Relaxed structures from a DFT study of Sb on Ge's site at the 30° Shockley partial in Ge (Fd-3m)

They can include metastable forms and reference structures, such as a clean host or a free molecule. Learned potentials proposed many of the starting structures, and made any amorphous part.

The defect in the dipole's cell (Ge575Sb, charge -1), relaxed in r2SCAN:
576
Lattice="21.4749 -19.7064 0.976 20.3655 19.7064 -0.8394 0 0 16.0607" pbc="T T T"
Ge 12.505 6.927 -0.274
Ge 12.523 9.406 -0.321
Ge 28.771 10.254 -0.284
Ge 17.224 6.145 -0.156
Ge 26.491 6.967 -0.198
Ge 26.471 9.415 -0.201
Ge 14.859 10.231 -0.198
Ge 14.892 12.7 -0.169
Ge 21.939 2.863 -0.058
Ge 17.277 3.687 -0.091
Ge 24.241 3.688 -0.09
Ge 24.186 6.142 -0.14
Ge 19.545 6.96 -0.13
Ge 19.529 9.418 -0.139
Ge 21.847 10.236 -0.139
Ge 21.858 12.694 -0.105
Ge 17.232 13.518 -0.107
Ge 24.172 13.516 -0.139
Ge 24.212 15.972 -0.067
Ge 17.317 15.978 -0.007
Ge 19.647 16.812 0.003
Ge 15.197 0.405 0.074
Ge 22.038 0.407 0.052
Ge 26.876 -2.863 0.245
Ge 12.932 -0.43 0.159
Ge 12.967 -2.9 0.286
Ge 29.327 -6.953 0.421
Ge 10.747 -6.301 0.458
Ge 31.663 -6.096 0.544
Ge 10.74 -3.895 0.458
Ge 31.696 -3.601 0.472
Ge 8.411 -7.022 0.583
Ge 6.147 -2.895 0.706
Ge 34.061 -2.83 0.921
Ge 6.204 -0.411 0.879
Ge 3.948 0.428 0.979
Ge 41.304 -0.422 1.118
Ge 39.02 0.422 1.181
Ge 4.231 2.886 1.194
Ge 6.598 3.686 1.273
Ge 34.275 -0.377 1.356
Ge 6.645 6.152 1.363
Ge 34.561 3.777 1.496
Ge 34.582 6.214 1.537
Ge 8.994 6.938 1.581
Ge 32.257 3.002 1.708
Ge 29.956 7.012 1.664
Ge 29.943 9.45 1.691
Ge 11.348 10.265 1.651
Ge 9.6 -0.653 1.796
Ge 11.436 2.807 1.756
Ge 13.754 3.665 1.842
Ge 27.706 3.708 1.844
Ge 13.714 6.129 1.757
Ge 27.664 6.161 1.795
Ge 16.04 6.957 1.838
Ge 16.035 9.421 1.822
Ge 25.314 10.232 1.817
Ge 25.316 12.68 1.847
Ge 18.456 2.864 1.939
Ge 25.414 2.869 1.914
Ge 20.766 3.683 1.939
Ge 20.711 6.139 1.885
Ge 23.024 6.958 1.87
Ge 23.004 9.411 1.863
Ge 18.363 10.237 1.868
Ge 18.383 12.698 1.902
Ge 20.708 13.519 1.914
Ge 23.245 -0.415 2.046
Ge 30.092 -0.389 1.99
Ge 25.545 0.413 1.999
Ge 20.771 15.977 1.999
Ge 23.089 16.809 1.97
Ge 16.283 -0.42 2.133
Ge 11.748 0.383 2.141
Ge 18.581 0.41 2.086
Ge 18.767 -16.813 2.192
Ge 21.088 -15.984 2.167
Ge 21.137 -13.526 2.241
Ge 21.059 -3.689 2.195
Ge 16.414 -2.876 2.219
Ge 23.369 -2.87 2.195
Ge 16.524 -12.684 2.302
Ge 23.463 -12.708 2.256
Ge 16.523 -10.235 2.326
Ge 23.478 -10.247 2.284
Ge 18.834 -9.418 2.284
Ge 25.806 -9.433 2.334
Ge 18.809 -6.964 2.271
Ge 25.795 -6.968 2.31
Ge 14.17 -6.165 2.343
Ge 21.121 -6.145 2.257
Ge 14.124 -3.712 2.29
Ge 28.081 -3.678 2.293
Ge 32.242 0.645 2.348
Ge 28.123 -6.143 2.397
Ge 9.584 -3.009 2.434
Ge 30.401 -2.815 2.386
Ge 30.493 -10.283 2.509
Ge 11.894 -9.459 2.452
Ge 11.88 -7.021 2.477
Ge 32.849 -6.955 2.585
Ge 7.258 -6.217 2.612
Ge 7.282 -3.779 2.658
Ge 35.197 -6.163 2.799
Ge 7.577 0.376 2.801
Ge 35.257 -3.697 2.905
Ge 37.624 -2.892 2.975
Ge 2.836 -0.425 2.981
Ge 0.553 0.419 3.044
Ge 37.901 -0.433 3.18
Ge 35.645 0.406 3.279
Ge 7.799 2.825 3.261
Ge 35.699 2.89 3.447
Ge 10.175 6.077 3.624
Ge 33.427 7.016 3.564
Ge 10.17 3.581 3.69
Ge 31.096 3.888 3.682
Ge 31.091 6.294 3.684
Ge 12.51 6.935 3.735
Ge 12.518 9.42 3.688
Ge 28.789 10.237 3.731
Ge 28.865 2.897 3.846
Ge 26.501 6.977 3.81
Ge 26.477 9.424 3.812
Ge 14.854 10.241 3.816
Ge 14.879 12.714 3.846
Ge 14.951 2.85 3.89
Ge 17.27 3.679 3.928
Ge 24.247 3.687 3.921
Ge 17.218 6.139 3.861
Ge 24.197 6.142 3.872
Ge 19.54 6.957 3.886
Ge 19.529 9.416 3.875
Ge 21.848 10.236 3.876
Ge 21.866 12.694 3.907
Ge 17.22 13.521 3.913
Ge 24.183 13.516 3.874
Ge 24.238 15.974 3.943
Ge 28.898 0.427 3.967
Ge 21.946 2.865 3.953
Ge 17.279 15.982 4.006
Ge 19.616 16.81 4.019
Ge 19.788 -0.412 4.08
Ge 26.633 -0.411 4.058
Ge 15.072 0.399 4.124
Ge 22.085 0.411 4.052
Ge 22.219 -16.816 4.167
Ge 17.634 -15.977 4.223
Ge 24.558 -15.988 4.188
Ge 17.585 -3.696 4.224
Ge 24.548 -3.694 4.223
Ge 19.883 -2.868 4.189
Ge 12.765 -0.458 4.237
Ge 17.669 -13.521 4.289
Ge 24.617 -13.527 4.267
Ge 19.984 -12.701 4.259
Ge 26.956 -12.716 4.336
Ge 19.99 -10.243 4.287
Ge 15.364 -9.42 4.344
Ge 22.309 -9.426 4.288
Ge 15.342 -6.972 4.338
Ge 22.287 -6.968 4.273
Ge 24.608 -6.152 4.3
Ge 17.647 -6.148 4.28
Ge 12.97 -2.904 4.31
Ge 26.862 -2.861 4.257
Ge 13.066 -10.261 4.427
Ge 26.983 -10.247 4.356
Ge 29.334 -6.949 4.43
Ge 29.322 -9.433 4.486
Ge 10.699 -6.172 4.483
Ge 31.672 -6.091 4.546
Ge 10.683 -3.71 4.492
Ge 31.69 -3.596 4.456
Ge 8.408 -7.023 4.6
Ge 6.193 -2.925 4.712
Ge 6.403 -0.459 4.824
Ge 34.078 -2.856 4.907
Ge 4.103 0.409 4.942
Ge 32.311 0.639 4.914
Ge 41.233 -0.424 5.177
Ge 4.254 2.878 5.198
Ge 34.451 -0.42 5.257
Ge 38.947 0.417 5.251
Ge 6.614 3.678 5.268
Ge 6.655 6.148 5.367
Ge 34.584 3.78 5.474
Ge 34.59 6.217 5.544
Ge 32.29 2.991 5.588
Ge 9 6.937 5.59
Ge 29.951 7.019 5.732
Ge 29.943 9.455 5.735
Ge 11.345 10.27 5.665
Ge 11.403 2.791 5.785
Ge 27.693 3.721 5.843
Ge 13.701 6.118 5.772
Ge 27.656 6.17 5.812
Ge 16.03 9.417 5.832
Ge 25.313 10.227 5.834
Ge 30.254 -0.359 5.891
Ge 25.407 2.874 5.936
Ge 13.736 3.648 5.859
Ge 20.715 6.139 5.897
Ge 16.032 6.951 5.852
Ge 23.027 6.956 5.88
Ge 23.004 9.41 5.876
Ge 18.361 10.232 5.881
Ge 18.385 12.694 5.911
Ge 25.311 12.674 5.868
Ge 20.712 13.518 5.924
Ge 18.462 2.864 5.951
Ge 20.771 3.684 5.952
Ge 20.776 15.976 5.998
Ge 23.098 16.81 5.97
Ge 16.321 -0.422 6.098
Ge 23.214 -0.414 6.092
Ge 18.61 0.41 6.068
Ge 25.503 0.418 6.06
Ge 18.753 -16.816 6.214
Ge 21.077 -15.984 6.19
Ge 21.047 -3.691 6.207
Ge 16.422 -2.877 6.226
Ge 23.351 -2.869 6.203
Ge 21.13 -13.525 6.26
Ge 16.529 -12.681 6.311
Ge 23.456 -12.703 6.275
Ge 16.524 -10.233 6.34
Ge 23.476 -10.243 6.299
Ge 18.833 -9.418 6.3
Ge 18.806 -6.964 6.29
Ge 25.799 -6.962 6.322
Ge 21.117 -6.147 6.274
Ge 14.133 -3.715 6.312
Ge 28.09 -3.661 6.297
Ge 11.575 0.358 6.264
Ge 11.895 -9.46 6.439
Ge 25.806 -9.427 6.35
Ge 11.886 -7.025 6.44
Ge 14.177 -6.167 6.352
Ge 28.13 -6.132 6.4
Ge 30.418 -2.792 6.367
Ge 30.493 -10.283 6.521
Ge 32.838 -6.949 6.599
Ge 7.25 -6.223 6.633
Ge 9.551 -2.998 6.584
Ge 7.259 -3.787 6.707
Ge 35.184 -6.156 6.823
Ge 35.229 -3.686 6.935
Ge 2.904 -0.423 6.936
Ge 7.39 0.413 6.927
Ge 37.592 -2.885 6.999
Ge 0.619 0.418 7.01
Ge 37.747 -0.415 7.244
Ge 9.529 -0.646 7.26
Ge 7.762 2.846 7.296
Ge 35.445 0.453 7.356
Ge 35.654 2.919 7.47
Ge 10.164 6.081 7.643
Ge 33.43 7.018 7.575
Ge 10.151 3.588 7.712
Ge 31.154 3.703 7.679
Ge 31.139 6.166 7.69
Ge 12.505 6.931 7.748
Ge 12.519 9.412 7.695
Ge 28.772 10.254 7.748
Ge 28.856 2.921 7.842
Ge 26.491 6.967 7.831
Ge 26.472 9.415 7.83
Ge 14.855 10.235 7.829
Ge 29.047 0.483 7.897
Ge 14.964 2.852 7.901
Ge 17.278 3.686 7.939
Ge 24.24 3.69 7.939
Ge 17.224 6.145 7.874
Ge 24.187 6.143 7.89
Ge 19.545 6.96 7.9
Ge 19.528 9.418 7.891
Ge 21.848 10.235 7.891
Ge 14.885 12.707 7.852
Ge 21.858 12.693 7.924
Ge 17.226 13.52 7.92
Ge 24.172 13.515 7.891
Ge 26.751 -0.402 8.035
Ge 21.939 2.863 7.972
Ge 17.303 15.981 8
Ge 24.212 15.972 7.962
Ge 19.639 16.81 8.021
Ge 19.74 -0.416 8.109
Ge 15.198 0.404 8.104
Ge 22.037 0.408 8.081
Ge 22.234 -16.817 8.173
Ge 17.612 -15.981 8.242
Ge 24.57 -15.991 8.191
Ge 17.58 -3.693 8.243
Ge 24.532 -3.689 8.224
Ge 19.88 -2.87 8.209
Ge 26.843 -2.858 8.245
Ge 12.933 -0.43 8.189
Ge 17.658 -13.523 8.306
Ge 24.622 -13.53 8.274
Ge 19.976 -12.704 8.276
Ge 26.962 -12.725 8.345
Ge 19.989 -10.245 8.302
Ge 22.307 -9.427 8.304
Ge 22.291 -6.968 8.287
Ge 17.636 -6.148 8.298
Ge 24.612 -6.149 8.311
Ge 12.97 -2.9 8.318
Ge 26.982 -10.254 8.367
Ge 13.049 -10.243 8.442
Ge 15.359 -9.427 8.36
Ge 15.332 -6.977 8.356
Ge 29.324 -6.953 8.438
Ge 31.673 -3.59 8.441
Ge 29.319 -9.437 8.498
Ge 10.748 -6.301 8.489
Ge 10.742 -3.895 8.49
Ge 8.412 -7.022 8.614
Ge 31.655 -6.087 8.562
Ge 6.147 -2.895 8.736
Ge 34.04 -2.83 8.946
Ge 6.204 -0.411 8.909
Ge 3.948 0.427 9.008
Ge 41.301 -0.424 9.143
Ge 39.017 0.421 9.203
Ge 4.229 2.885 9.224
Ge 6.596 3.685 9.303
Ge 34.274 -0.38 9.381
Ge 6.643 6.151 9.393
Ge 34.559 3.776 9.519
Ge 34.581 6.214 9.564
Ge 8.992 6.936 9.61
Ge 32.256 3.001 9.738
Ge 29.957 7.012 9.695
Ge 29.944 9.45 9.722
Ge 11.35 10.251 9.674
Ge 9.599 -0.652 9.826
Ge 11.434 2.809 9.787
Ge 13.711 6.133 9.784
Ge 27.664 6.162 9.825
Ge 16.033 9.422 9.848
Ge 25.314 10.23 9.849
Ge 25.413 2.872 9.945
Ge 13.753 3.667 9.87
Ge 27.704 3.711 9.871
Ge 20.712 6.138 9.916
Ge 16.039 6.958 9.866
Ge 23.024 6.957 9.901
Ge 23.004 9.411 9.893
Ge 18.361 10.238 9.897
Ge 18.382 12.7 9.928
Ge 25.316 12.678 9.877
Ge 20.707 13.52 9.942
Ge 30.063 -0.327 9.991
Ge 25.541 0.416 10.027
Ge 18.456 2.863 9.969
Ge 20.768 3.683 9.97
Ge 20.764 15.978 10.022
Ge 23.084 16.808 9.996
Ge 23.243 -0.415 10.075
Ge 18.582 0.409 10.117
Ge 18.765 -16.814 10.218
Ge 21.086 -15.986 10.196
Ge 21.057 -3.69 10.224
Ge 23.365 -2.869 10.222
Ge 30.267 -2.756 10.248
Ge 16.283 -0.42 10.165
Ge 11.748 0.384 10.171
Ge 21.134 -13.528 10.27
Ge 16.524 -12.685 10.332
Ge 23.46 -12.711 10.286
Ge 23.473 -10.25 10.313
Ge 18.833 -9.419 10.314
Ge 18.809 -6.965 10.301
Ge 25.786 -6.974 10.339
Ge 21.121 -6.146 10.286
Ge 14.126 -3.711 10.322
Ge 28.004 -3.69 10.295
Ge 16.417 -2.875 10.251
Ge 16.523 -10.236 10.356
Ge 25.801 -9.438 10.362
Ge 14.171 -6.165 10.374
Ge 28.116 -6.154 10.413
Ge 32.243 0.641 10.371
Ge 30.49 -10.285 10.536
Ge 11.895 -9.459 10.483
Ge 11.881 -7.021 10.508
Ge 9.584 -3.009 10.465
Ge 32.858 -6.973 10.587
Ge 7.257 -6.217 10.642
Ge 7.281 -3.779 10.688
Ge 35.201 -6.163 10.832
Ge 7.576 0.376 10.832
Ge 35.288 -3.695 10.908
Ge 37.644 -2.889 10.997
Ge 2.833 -0.426 11.01
Ge 0.549 0.416 11.072
Ge 37.905 -0.429 11.207
Ge 35.653 0.424 11.293
Ge 7.797 2.825 11.292
Ge 35.702 2.902 11.471
Ge 33.429 7.015 11.593
Ge 10.168 3.582 11.721
Ge 31.098 3.886 11.713
Ge 10.173 6.077 11.654
Ge 31.092 6.293 11.715
Ge 12.52 9.416 11.717
Ge 12.509 6.933 11.765
Ge 26.503 6.972 11.844
Ge 26.477 9.422 11.844
Ge 14.856 10.237 11.847
Ge 28.788 10.237 11.762
Ge 14.948 2.853 11.921
Ge 28.863 2.905 11.877
Ge 17.217 6.139 11.891
Ge 24.198 6.142 11.903
Ge 19.539 6.957 11.916
Ge 19.527 9.417 11.905
Ge 21.847 10.237 11.905
Ge 14.887 12.709 11.875
Ge 21.864 12.695 11.937
Ge 17.225 13.521 11.944
Ge 24.182 13.516 11.904
Ge 28.89 0.438 11.999
Ge 21.947 2.864 11.985
Ge 17.27 3.679 11.958
Ge 24.249 3.687 11.953
Ge 17.288 15.983 12.036
Ge 24.232 15.975 11.972
Ge 19.622 16.81 12.049
Ge 19.79 -0.413 12.112
Ge 26.628 -0.407 12.087
Ge 22.087 0.41 12.084
Ge 22.216 -16.82 12.195
Ge 24.553 -15.993 12.217
Ge 19.889 -2.868 12.223
Ge 15.071 0.401 12.154
Ge 17.639 -15.974 12.251
Ge 17.671 -13.519 12.319
Ge 24.611 -13.534 12.297
Ge 19.985 -12.7 12.289
Ge 19.99 -10.243 12.317
Ge 22.309 -9.427 12.319
Ge 22.287 -6.969 12.303
Ge 24.607 -6.153 12.331
Ge 17.648 -6.148 12.311
Ge 17.589 -3.695 12.256
Ge 24.541 -3.695 12.255
Ge 12.97 -2.903 12.34
Ge 26.85 -2.856 12.288
Ge 12.764 -0.457 12.268
Ge 26.949 -12.727 12.366
Ge 26.971 -10.261 12.384
Ge 15.366 -9.421 12.375
Ge 15.343 -6.972 12.368
Sb 31.728 -3.592 12.419
Ge 13.067 -10.262 12.458
Ge 29.31 -9.459 12.517
Ge 29.296 -6.98 12.461
Ge 10.699 -6.172 12.513
Ge 10.683 -3.71 12.522
Ge 8.408 -7.023 12.631
Ge 31.667 -6.254 12.593
Ge 6.189 -2.925 12.741
Ge 6.401 -0.459 12.854
Ge 32.318 0.63 12.936
Ge 34.275 -2.806 12.977
Ge 4.1 0.407 12.973
Ge 41.234 -0.424 13.207
Ge 4.252 2.876 13.228
Ge 34.489 -0.369 13.296
Ge 38.949 0.419 13.281
Ge 6.611 3.676 13.299
Ge 6.653 6.145 13.398
Ge 34.587 3.778 13.506
Ge 32.292 2.985 13.618
Ge 34.591 6.215 13.575
Ge 8.999 6.932 13.622
Ge 11.351 10.243 13.706
Ge 11.402 2.792 13.817
Ge 13.7 6.12 13.806
Ge 27.658 6.164 13.848
Ge 29.952 7.018 13.762
Ge 29.943 9.454 13.765
Ge 30.252 -0.343 13.926
Ge 13.734 3.65 13.891
Ge 27.699 3.713 13.884
Ge 20.714 6.139 13.927
Ge 16.032 6.949 13.883
Ge 23.026 6.957 13.911
Ge 16.032 9.415 13.864
Ge 23.002 9.41 13.907
Ge 18.361 10.233 13.912
Ge 25.312 10.227 13.864
Ge 18.388 12.694 13.943
Ge 25.31 12.675 13.899
Ge 18.461 2.865 13.981
Ge 25.409 2.871 13.97
Ge 20.771 3.684 13.983
Ge 20.713 13.518 13.955
Ge 20.775 15.977 14.033
Ge 23.097 16.81 14.003
Ge 16.321 -0.421 14.129
Ge 23.218 -0.416 14.126
Ge 18.61 0.41 14.099
Ge 25.508 0.416 14.098
Ge 18.753 -16.814 14.245
Ge 21.077 -15.984 14.22
Ge 21.055 -3.69 14.244
Ge 23.363 -2.87 14.245
Ge 21.13 -13.525 14.29
Ge 16.53 -12.681 14.341
Ge 23.456 -12.705 14.305
Ge 23.476 -10.244 14.33
Ge 18.835 -9.417 14.331
Ge 18.808 -6.964 14.321
Ge 21.119 -6.146 14.306
Ge 14.132 -3.715 14.342
Ge 28.074 -3.671 14.328
Ge 16.422 -2.877 14.257
Ge 11.574 0.359 14.295
Ge 16.525 -10.233 14.371
Ge 25.806 -9.431 14.381
Ge 25.797 -6.964 14.354
Ge 14.177 -6.167 14.382
Ge 28.13 -6.141 14.443
Ge 11.895 -9.462 14.469
Ge 11.885 -7.026 14.471
Ge 30.381 -2.758 14.503
Ge 30.491 -10.289 14.556
Ge 9.549 -2.998 14.614
Ge 32.859 -6.983 14.666
Ge 7.249 -6.223 14.663
Ge 7.256 -3.787 14.736
Ge 35.202 -6.167 14.857
Ge 35.295 -3.701 15.015
Ge 37.635 -2.883 15.048
Ge 2.903 -0.423 14.967
Ge 0.618 0.419 15.042
Ge 7.388 0.412 14.957
Ge 9.527 -0.646 15.29
Ge 37.757 -0.411 15.279
Ge 7.762 2.845 15.325
Ge 35.462 0.472 15.408
Ge 35.661 2.933 15.508
Ge 33.431 7.015 15.606
Ge 10.149 3.587 15.745
Ge 31.156 3.7 15.71
Ge 10.165 6.079 15.676
Ge 31.14 6.163 15.719
Ge 14.964 2.853 15.932
Ge 28.864 2.905 15.886
Ge 29.065 0.461 15.961
Ge 19.74 -0.415 16.14
Ge 26.76 -0.409 16.071
Ge 22.234 -16.816 16.204
Ge 24.57 -15.991 16.222
Ge 19.88 -2.87 16.241
Ge 17.62 -15.976 16.275
Ge 17.661 -13.518 16.338
Ge 24.623 -13.53 16.305
Ge 19.979 -12.701 16.307
Ge 19.992 -10.243 16.333
Ge 22.311 -9.425 16.335
Ge 22.294 -6.965 16.318
Ge 17.636 -6.148 16.328
Ge 24.616 -6.148 16.346
Ge 17.58 -3.693 16.274
Ge 24.555 -3.688 16.269
Ge 26.963 -12.725 16.376
Ge 26.983 -10.253 16.399
Ge 15.359 -9.427 16.391
Ge 15.331 -6.977 16.386
Ge 13.049 -10.245 16.473
Ge 29.321 -9.438 16.532
